Relaxed structures from a DFT study of CH on N's site in free-standing monolayer h-BN

They can include metastable forms and reference structures, such as a clean host or a free molecule. Learned potentials proposed many of the starting structures, and made any amorphous part.

A slab (B81CHN80, charge -2), relaxed in r2SCAN+rVV10:
163
Lattice="22.4948 0 0 -11.2474 19.4811 0 0 0 16" pbc="T T F"
N 9.998 5.772 6.943
N 12.497 5.772 6.947
B 11.248 6.494 6.937
N 8.749 7.937 6.945
N 11.248 7.937 6.933
B 9.998 8.658 6.94
B 12.498 8.658 6.942
B 7.499 0 7.047
B 9.998 0 6.99
B 12.498 0 6.993
N 7.501 1.443 7.04
N 9.999 1.442 6.981
N 12.497 1.443 6.985
N 14.995 1.443 7.049
B 8.75 2.164 6.998
B 11.248 2.164 6.972
B 13.746 2.164 7.005
N 8.749 3.607 6.982
N 11.248 3.607 6.957
N 13.746 3.607 6.989
B 7.5 4.33 7.007
B 9.999 4.329 6.958
B 12.497 4.329 6.961
B 14.995 4.33 7.016
N 7.5 5.773 6.984
N 14.996 5.773 6.993
B 6.25 6.495 7.007
B 8.749 6.494 6.954
B 13.747 6.494 6.96
B 16.245 6.495 7.016
N -3.75 7.939 7.043
N 3.751 7.939 7.036
N 6.25 7.937 6.983
N 13.747 7.937 6.95
N 16.246 7.937 6.99
B -4.999 8.659 7.004
B -2.499 8.658 7.046
B 2.5 8.658 7.042
B 5 8.659 6.998
B 7.499 8.658 6.96
B 14.997 8.658 6.966
N -4.998 10.102 6.986
N -2.499 10.101 7.009
N 0.001 10.101 7.02
N 2.5 10.101 7.006
N 4.999 10.102 6.982
N 7.499 10.101 6.962
N 9.998 10.101 6.953
N 12.498 10.101 6.954
N 14.997 10.101 6.966
B -6.248 10.823 6.979
B -3.748 10.823 6.992
B -1.249 10.822 7.004
B 1.25 10.822 7.003
B 3.749 10.823 6.989
B 6.249 10.823 6.976
B 8.748 10.822 6.968
B 11.248 10.822 6.967
B 13.747 10.822 6.97
N -6.248 12.265 6.991
N -3.748 12.266 6.986
N -1.249 12.266 6.985
N 1.25 12.266 6.985
N 3.749 12.266 6.985
N 6.249 12.266 6.99
N 8.748 12.265 6.998
N 11.248 12.265 7.003
N 13.748 12.265 6.998
B -7.497 12.986 7.012
B -4.998 12.988 6.996
B -2.499 12.987 6.985
B 0.001 12.987 6.982
B 2.5 12.987 6.985
B 4.999 12.988 6.996
B 7.498 12.986 7.013
B 9.998 12.985 7.027
B 12.498 12.985 7.027
N -4.998 14.431 7.016
N -2.499 14.431 6.988
N 0.001 14.43 6.978
N 2.5 14.431 6.99
N 5 14.431 7.019
B -3.749 15.152 7.009
B -1.249 15.152 6.984
B 1.25 15.152 6.985
B 3.75 15.152 7.013
N -3.749 16.595 7.027
N -1.249 16.595 6.987
N 1.251 16.595 6.989
N 3.75 16.595 7.032
B -2.499 17.316 7.007
B 0.001 17.316 6.986
B 2.5 17.316 7.011
N -2.499 18.759 7.01
N 0.001 18.759 6.984
N 2.5 18.759 7.015
B 14.997 0 7.055
B 6.254 2.165 7.088
B 16.242 2.165 7.099
N 6.252 3.609 7.065
N 16.243 3.609 7.076
B 5.004 4.332 7.11
B 17.492 4.332 7.121
N 5.002 5.774 7.064
N 17.494 5.774 7.074
B -3.752 6.497 7.092
B 3.753 6.497 7.084
N -1.249 7.936 7.089
N 1.25 7.936 7.087
B 0.001 8.658 7.066
N -7.496 14.428 7.054
N 7.497 14.428 7.057
N 9.997 14.427 7.089
N 12.498 14.427 7.087
B -8.746 15.147 7.106
B 8.747 15.147 7.109
B 11.248 15.146 7.135
B -6.248 15.152 7.056
B 6.249 15.152 7.06
N -6.248 16.595 7.101
N 6.249 16.595 7.107
B -4.999 17.317 7.075
B 5 17.317 7.082
N -4.999 18.76 7.095
N 5 18.76 7.104
B 5 0 7.171
B 17.496 0 7.182
N 5.008 1.444 7.167
N 17.488 1.444 7.179
N 3.758 3.613 7.212
N 18.737 3.613 7.224
N -2.504 5.779 7.169
N 0.001 5.771 7.234
N 2.505 5.779 7.161
B -1.25 6.494 7.166
B 1.251 6.494 7.162
N -8.744 16.587 7.183
N 8.745 16.587 7.188
N 11.248 16.585 7.237
B -7.498 17.315 7.179
B 7.499 17.315 7.186
N -7.498 18.76 7.246
B 3.765 2.168 7.258
B 18.731 2.168 7.269
B 2.511 4.34 7.254
B 19.985 4.34 7.262
B 9.994 17.301 7.279
B 12.502 17.301 7.276
N 7.499 18.76 7.255
B 2.502 -0.001 7.377
B 19.994 -0.001 7.385
N 2.524 1.451 7.411
N 19.972 1.451 7.42
N -1.268 3.625 7.412
N 1.269 3.625 7.406
B 0.001 4.331 7.368
N -9.991 18.735 7.422
N 9.993 18.735 7.426
B 1.299 2.193 7.58
B 21.198 2.193 7.586
B 11.248 19.426 7.592
C 0.002 1.445 7.958
H 0.004 1.45 9.067

A slab (B81CHN80, charge -2), relaxed in r2SCAN+rVV10:
163
Lattice="22.4948 0 0 -11.2474 19.4811 0 0 0 16" pbc="T T F"
B 9.998 0 7.011
B 12.498 0 7.011
N 9.999 1.443 7.006
N 12.497 1.443 7.006
B 8.75 2.165 7.021
B 11.248 2.164 6.998
B 13.746 2.165 7.021
N 8.75 3.608 7.01
N 11.248 3.607 6.989
N 13.746 3.608 7.01
B 7.501 4.33 7.032
B 9.999 4.329 6.991
B 12.497 4.329 6.991
B 14.995 4.33 7.032
N 7.5 5.773 7.014
N 9.999 5.772 6.98
N 12.497 5.772 6.98
N 14.996 5.773 7.014
B 6.251 6.495 7.032
B 8.749 6.494 6.989
B 11.248 6.494 6.974
B 13.747 6.494 6.989
B 16.245 6.495 7.032
N 6.25 7.938 7.01
N 8.749 7.937 6.98
N 11.248 7.937 6.97
N 13.747 7.937 6.98
N 16.246 7.938 7.01
B -4.999 8.66 7.021
B 5 8.66 7.021
B 7.499 8.659 6.99
B 9.998 8.658 6.974
B 12.498 8.658 6.974
B 14.997 8.659 6.99
N -4.998 10.102 7.006
N -2.499 10.101 7.028
N 0.001 10.101 7.039
N 2.5 10.101 7.027
N 5 10.102 7.006
N 7.499 10.101 6.988
N 9.998 10.101 6.98
N 12.498 10.101 6.98
N 14.997 10.101 6.988
B -6.248 10.823 6.998
B -3.748 10.823 7.011
B -1.249 10.823 7.024
B 1.25 10.823 7.024
B 3.749 10.823 7.011
B 6.249 10.823 6.998
B 8.748 10.822 6.99
B 11.248 10.822 6.988
B 13.748 10.822 6.99
N -6.247 12.265 7.006
N -3.748 12.266 7.005
N -1.249 12.266 7.008
N 1.25 12.266 7.008
N 3.749 12.266 7.005
N 6.249 12.265 7.005
N 8.748 12.265 7.009
N 11.248 12.264 7.013
N 13.748 12.265 7.01
B -7.497 12.986 7.021
B -4.998 12.987 7.011
B -2.499 12.987 7.006
B 0.001 12.987 7.005
B 2.5 12.987 7.006
B 4.999 12.987 7.011
B 7.498 12.986 7.021
B 9.998 12.985 7.031
B 12.498 12.985 7.031
N -4.998 14.431 7.027
N -2.499 14.43 7.008
N 0.001 14.43 7.001
N 2.5 14.43 7.008
N 4.999 14.431 7.027
B -3.749 15.152 7.024
B -1.249 15.152 7.005
B 1.25 15.152 7.005
B 3.75 15.152 7.023
N -3.749 16.595 7.039
N -1.249 16.595 7.008
N 1.25 16.595 7.008
N 3.75 16.595 7.039
B -2.499 17.316 7.024
B 0.001 17.316 7.006
B 2.5 17.316 7.024
N -2.499 18.759 7.027
N 0.001 18.759 7.005
N 2.5 18.759 7.027
B 7.499 0 7.058
B 14.997 0 7.058
N 7.502 1.443 7.054
N 14.994 1.443 7.054
B 6.254 2.165 7.096
B 16.242 2.165 7.096
N 6.253 3.609 7.079
N 16.243 3.609 7.079
B 5.005 4.332 7.119
B 17.491 4.332 7.119
N 5.002 5.775 7.08
N 17.494 5.775 7.08
B -3.752 6.498 7.097
B 3.753 6.498 7.097
N -3.75 7.939 7.055
N -1.249 7.936 7.098
N 1.25 7.936 7.098
N 3.751 7.939 7.055
B -2.499 8.658 7.059
B 0.001 8.658 7.079
B 2.5 8.658 7.059
N -7.496 14.428 7.054
N 7.497 14.428 7.054
N 9.998 14.427 7.078
N 12.499 14.427 7.078
B -8.746 15.147 7.095
B 8.747 15.147 7.095
B 11.248 15.146 7.118
B -6.248 15.152 7.058
B 6.249 15.152 7.058
N -6.248 16.595 7.097
N 6.249 16.595 7.097
B -4.998 17.317 7.078
B 5 17.316 7.078
N -4.999 18.76 7.097
N 5 18.76 7.097
B 5 0 7.164
B 17.496 0 7.164
N 5.008 1.444 7.163
N 17.488 1.444 7.163
B 3.765 2.168 7.247
B 18.731 2.168 7.247
N 3.758 3.612 7.208
N 18.738 3.612 7.208
B 2.511 4.34 7.247
B 19.985 4.34 7.247
N -2.504 5.779 7.164
N 0.001 5.771 7.228
N 2.505 5.779 7.164
B -1.25 6.494 7.165
B 1.251 6.494 7.165
N -8.744 16.587 7.162
N 8.745 16.587 7.162
N 11.248 16.585 7.207
B -7.498 17.315 7.164
B 7.499 17.315 7.164
B 9.994 17.301 7.246
B 12.502 17.301 7.246
N -7.499 18.76 7.227
N 7.5 18.76 7.227
B 2.502 -0.001 7.35
B 19.995 -0.001 7.35
N 2.524 1.45 7.387
N 19.972 1.45 7.387
N -1.267 3.624 7.387
N 1.269 3.624 7.387
B 0.001 4.331 7.351
N -9.992 18.735 7.386
N 9.993 18.735 7.386
B 1.299 2.192 7.553
B 21.197 2.192 7.553
B 11.248 19.425 7.553
C 0.001 1.443 7.921
H 0.001 1.442 9.03

A slab (B81CHN80, charge -2), relaxed in r2SCAN+rVV10:
163
Lattice="22.4948 0 0 -11.2474 19.4811 0 0 0 16" pbc="T T F"
B 7.499 0 7.047
B 9.998 -0.001 6.999
B 12.498 -0.001 7.004
N 7.501 1.443 7.037
N 9.999 1.442 6.989
N 12.497 1.442 6.995
B 8.75 2.164 7.002
B 11.248 2.164 6.983
B 13.746 2.164 7.014
N 8.749 3.607 6.988
N 11.248 3.607 6.972
N 13.746 3.607 7.002
B 7.5 4.33 7.009
B 9.999 4.329 6.972
B 12.497 4.329 6.979
B 14.995 4.33 7.028
N 7.5 5.773 6.992
N 9.998 5.772 6.964
N 12.497 5.772 6.972
N 14.996 5.773 7.012
B 6.25 6.495 7.011
B 8.749 6.494 6.972
B 11.248 6.493 6.965
B 13.747 6.494 6.987
B 16.245 6.495 7.033
N 3.751 7.939 7.038
N 6.25 7.937 6.994
N 8.749 7.937 6.97
N 11.248 7.936 6.967
N 13.747 7.937 6.984
N 16.246 7.938 7.016
B -5 8.659 7.027
B 2.5 8.658 7.046
B 5 8.659 7.008
B 7.499 8.658 6.981
B 9.998 8.658 6.972
B 12.497 8.658 6.979
B 14.996 8.658 6.998
N -4.999 10.102 7.016
N -2.499 10.101 7.03
N 0 10.101 7.035
N 2.499 10.101 7.019
N 4.999 10.102 6.998
N 7.499 10.101 6.987
N 9.998 10.101 6.986
N 12.498 10.101 6.992
N 14.997 10.101 7.002
B -6.248 10.823 7.012
B -3.749 10.823 7.019
B -1.249 10.823 7.024
B 1.25 10.823 7.019
B 3.749 10.823 7.006
B 6.249 10.823 6.996
B 8.748 10.822 6.996
B 11.248 10.822 7.001
B 13.747 10.822 7.006
N -6.248 12.265 7.023
N -3.748 12.266 7.015
N -1.249 12.266 7.01
N 1.25 12.266 7.006
N 3.749 12.266 7.005
N 6.248 12.265 7.011
N 8.748 12.264 7.023
N 11.248 12.264 7.033
N 13.748 12.264 7.031
B -7.497 12.985 7.041
B -4.998 12.987 7.025
B -2.499 12.987 7.012
B 0 12.987 7.005
B 2.5 12.987 7.006
B 4.999 12.987 7.016
B 7.498 12.986 7.033
N -4.998 14.43 7.04
N -2.499 14.43 7.012
N 0 14.43 7.002
N 2.5 14.43 7.01
N 4.999 14.43 7.035
B -3.749 15.152 7.03
B -1.249 15.152 7.006
B 1.25 15.152 7.005
B 3.75 15.152 7.029
N -3.749 16.595 7.041
N -1.249 16.595 7.005
N 1.25 16.595 7.007
N 3.75 16.595 7.044
B -2.499 17.316 7.02
B 0 17.316 7.002
B 2.5 17.316 7.024
N -2.499 18.759 7.018
N 0 18.759 6.997
N 2.5 18.759 7.025
B 14.997 0 7.059
N 14.994 1.443 7.052
B 6.254 2.165 7.078
B 16.241 2.165 7.097
N 6.252 3.608 7.057
N 16.243 3.609 7.078
B 5.004 4.332 7.098
B 17.491 4.332 7.119
N 2.505 5.779 7.146
N 5.002 5.774 7.057
N 17.493 5.775 7.08
B -3.752 6.498 7.097
B 3.753 6.497 7.077
N -3.75 7.939 7.057
N -1.249 7.936 7.093
N 1.25 7.936 7.086
B -2.499 8.658 7.059
B 0 8.658 7.072
B 9.998 12.985 7.051
B 12.498 12.985 7.054
N -7.496 14.427 7.074
N 7.497 14.428 7.071
N 9.997 14.426 7.102
N 12.498 14.426 7.103
B -8.746 15.146 7.117
B 8.746 15.146 7.116
B 11.248 15.145 7.142
B -6.248 15.151 7.073
B 6.249 15.152 7.071
N -6.248 16.595 7.107
N 6.249 16.595 7.111
B -4.999 17.316 7.081
B 4.999 17.316 7.087
N -4.999 18.759 7.093
N 4.999 18.759 7.104
B 5 0 7.159
B 17.495 0 7.172
N 5.008 1.444 7.151
N 17.488 1.444 7.168
B 3.764 2.168 7.235
N 3.758 3.612 7.191
N 18.737 3.612 7.209
B 2.511 4.34 7.231
B 19.985 4.34 7.245
N -2.504 5.779 7.161
N 0 5.771 7.218
B -1.25 6.494 7.159
B 1.251 6.494 7.151
N -8.744 16.586 7.181
N 8.745 16.587 7.183
N 11.248 16.584 7.229
B -7.498 17.315 7.174
B 7.498 17.315 7.18
N -7.498 18.76 7.23
N 7.499 18.76 7.24
B 18.731 2.168 7.251
B 0.001 4.331 7.343
B 9.994 17.301 7.265
B 12.502 17.301 7.263
B 2.502 -0.001 7.353
B 19.994 -0.001 7.362
N 2.524 1.451 7.382
N 19.972 1.451 7.393
N -1.267 3.624 7.384
N 1.269 3.624 7.377
N -9.992 18.736 7.397
N 9.993 18.736 7.401
B 1.299 2.193 7.549
B 21.198 2.193 7.556
B 11.248 19.426 7.563
C 0.002 1.445 7.926
H 0.004 1.45 9.036

A slab (B81CHN80), relaxed in rev-vdW-DF2:
163
Lattice="22.5838 0 0 -11.2919 19.5581 0 0 0 16" pbc="T T F"
B 10.037 0 7.017
B 12.547 0 7.017
N 10.038 1.448 7.01
N 12.546 1.448 7.009
B 8.784 2.173 7.027
B 11.292 2.173 6.999
B 13.799 2.173 7.026
N 8.784 3.622 7.013
N 11.292 3.622 6.986
N 13.8 3.622 7.012
B 7.53 4.347 7.037
B 10.038 4.346 6.988
B 12.546 4.346 6.987
B 15.053 4.347 7.036
N 7.529 5.796 7.016
N 10.038 5.795 6.974
N 12.546 5.795 6.974
N 15.054 5.796 7.014
B 6.275 6.521 7.037
B 8.783 6.52 6.985
B 11.292 6.52 6.966
B 13.8 6.52 6.984
B 16.308 6.521 7.036
N 6.274 7.969 7.013
N 8.783 7.968 6.974
N 11.292 7.968 6.96
N 13.801 7.968 6.973
N 16.31 7.969 7.012
B -5.02 8.694 7.027
B 5.02 8.694 7.028
B 7.528 8.693 6.988
B 10.037 8.693 6.966
B 12.546 8.693 6.965
B 15.055 8.693 6.987
N -5.019 10.142 7.009
N -2.509 10.141 7.037
N 2.509 10.141 7.037
N 5.019 10.142 7.01
N 7.528 10.141 6.985
N 10.037 10.141 6.973
N 12.547 10.141 6.972
N 15.056 10.141 6.985
B -6.273 10.866 6.998
B -3.764 10.866 7.017
B -1.255 10.865 7.033
B 1.255 10.865 7.033
B 3.764 10.866 7.017
B 6.273 10.866 6.999
B 8.782 10.865 6.987
B 11.292 10.865 6.983
B 13.801 10.865 6.986
N -6.273 12.314 7.008
N -3.764 12.315 7.01
N -1.255 12.314 7.013
N 1.255 12.314 7.014
N 3.764 12.314 7.01
N 6.273 12.314 7.009
N 8.782 12.313 7.011
N 11.292 12.313 7.013
N 13.802 12.313 7.01
B -7.527 13.037 7.025
B -5.018 13.039 7.016
B -2.509 13.039 7.011
B 0 13.039 7.01
B 2.509 13.039 7.011
B 5.018 13.039 7.017
B 7.527 13.037 7.026
B 10.037 13.036 7.034
B 12.547 13.036 7.034
N -5.018 14.488 7.035
N -2.509 14.488 7.013
N 0 14.487 7.005
N 2.509 14.488 7.013
N 5.018 14.488 7.036
B -3.764 15.212 7.032
B -1.255 15.212 7.01
B 1.255 15.212 7.01
B 3.764 15.212 7.032
N -3.764 16.661 7.049
N -1.255 16.661 7.013
N 1.255 16.661 7.013
N 3.764 16.661 7.049
B -2.509 17.385 7.032
B 0 17.385 7.011
B 2.509 17.385 7.032
N -2.509 18.833 7.036
N 0 18.833 7.01
N 2.509 18.833 7.036
B 7.528 0 7.071
B 15.055 0 7.069
N 7.531 1.449 7.066
N 15.053 1.449 7.064
B 6.279 2.174 7.109
B 16.305 2.174 7.107
N 6.278 3.623 7.09
N 16.306 3.623 7.089
B 5.025 4.35 7.131
B 17.559 4.35 7.13
N 5.022 5.798 7.091
N 17.562 5.798 7.089
B -3.768 6.524 7.109
B 3.768 6.524 7.11
N -3.765 7.971 7.066
N -1.255 7.968 7.114
N 1.255 7.968 7.115
N 3.766 7.971 7.067
B -2.509 8.693 7.071
B 0 8.693 7.094
B 2.509 8.693 7.072
N 0 10.141 7.051
N -7.526 14.485 7.064
N 7.526 14.485 7.064
N 10.036 14.483 7.088
N 12.547 14.483 7.088
B -8.781 15.206 7.107
B -6.273 15.212 7.069
B 6.273 15.212 7.069
B 8.781 15.206 7.106
B 11.292 15.205 7.129
N -6.273 16.661 7.112
N 6.273 16.66 7.111
B -5.019 17.385 7.092
B 5.019 17.385 7.092
N -5.019 18.834 7.112
N 5.019 18.834 7.111
B 5.02 0 7.179
B 17.564 0 7.177
N 5.028 1.45 7.177
N 17.556 1.45 7.175
N 3.773 3.627 7.22
N 18.81 3.627 7.218
N -2.515 5.803 7.178
N 0 5.794 7.244
N 2.515 5.803 7.179
B -1.256 6.52 7.181
B 1.256 6.52 7.182
N -8.779 16.652 7.175
N 8.779 16.652 7.175
N 11.292 16.65 7.218
B -7.528 17.384 7.178
B 7.528 17.383 7.177
N -7.529 18.834 7.24
N 7.529 18.834 7.239
B 3.78 2.177 7.255
B 18.804 2.177 7.254
B 2.521 4.358 7.257
B 20.063 4.358 7.256
B 10.033 17.37 7.254
B 12.551 17.37 7.254
B 2.511 -0.001 7.355
B 20.073 -0.001 7.354
N 2.532 1.457 7.388
N 20.051 1.456 7.387
N -1.273 3.638 7.391
N 1.273 3.638 7.392
B 0 4.348 7.359
N -10.032 18.81 7.388
N 10.032 18.81 7.387
B 1.302 2.201 7.554
B 21.281 2.2 7.553
B 11.292 19.503 7.552
C 0 1.448 7.921
H -0.001 1.449 9.04
